Relaxed crystal structures

PdIn6Sn2 (Amm2), relaxed in r2SCAN:
{"group": "Amm2", "cell": {"a": 4.172, "b": 14.881, "c": 7.223}, "sites": [["Pd", "2a", 0, 0, 0], ["In", "2a", 0, 0, 0.3944], ["In", "2b", 0.5, 0, 0.7217], ["In", "4d", 0, 0.1723, 0.8187], ["In", "4e", 0.5, 0.1108, 0.1268], ["Sn", "4e", 0.5, 0.19, 0.5035]]}

LaPdIn5 (P4/mmm), relaxed in r2SCAN:
{"group": "P4/mmm", "cell": {"a": 4.759, "c": 7.636}, "sites": [["La", "1a", 0, 0, 0], ["Pd", "1b", 0, 0, 0.5], ["In", "1c", 0.5, 0.5, 0], ["In", "4i", 0, 0.5, 0.3044]]}

La8In23 (P4/mmm), no spin, relaxed in r2SCAN:
{"group": "P4/mmm", "cell": {"a": 9.477, "c": 9.58}, "sites": [["La", "4j", 0.2495, 0.2495, 0], ["La", "4k", 0.2498, 0.2498, 0.5], ["In", "1b", 0, 0, 0.5], ["In", "1c", 0.5, 0.5, 0], ["In", "1d", 0.5, 0.5, 0.5], ["In", "2f", 0, 0.5, 0], ["In", "2e", 0, 0.5, 0.5], ["In", "8s", 0.2452, 0, 0.2494], ["In", "8t", 0.2494, 0.5, 0.2497]]}

LaIn3 (Pm-3m), no spin, relaxed in r2SCAN:
{"group": "Pm-3m", "cell": {"a": 4.767}, "sites": [["La", "1a", 0, 0, 0], ["In", "3c", 0, 0.5, 0.5]]}

LaPdIn5 (P4/mmm), relaxed in PBEsol:
{"group": "P4/mmm", "cell": {"a": 4.708, "c": 7.559}, "sites": [["La", "1a", 0, 0, 0], ["Pd", "1b", 0, 0, 0.5], ["In", "1c", 0.5, 0.5, 0], ["In", "4i", 0, 0.5, 0.3031]]}

CaPdIn5 (P4/mmm), relaxed in PBEsol:
{"group": "P4/mmm", "cell": {"a": 4.675, "c": 7.419}, "sites": [["Ca", "1a", 0, 0, 0], ["Pd", "1b", 0, 0, 0.5], ["In", "1c", 0.5, 0.5, 0], ["In", "4i", 0, 0.5, 0.2976]]}

MgPdIn4 (I4/mcm), relaxed in r2SCAN:
{"group": "I4/mcm", "cell": {"a": 6.951, "c": 11.049}, "sites": [["Mg", "4c", 0, 0, 0], ["Pd", "4a", 0, 0, 0.25], ["In", "16l", 0.1549, 0.6549, 0.1402]]}

SrPdIn6 (P4/mmm), relaxed in r2SCAN:
{"group": "P4/mmm", "cell": {"a": 4.744, "c": 9.228}, "sites": [["Sr", "1a", 0, 0, 0], ["Pd", "1b", 0, 0, 0.5], ["In", "2h", 0.5, 0.5, 0.1496], ["In", "4i", 0, 0.5, 0.3372]]}
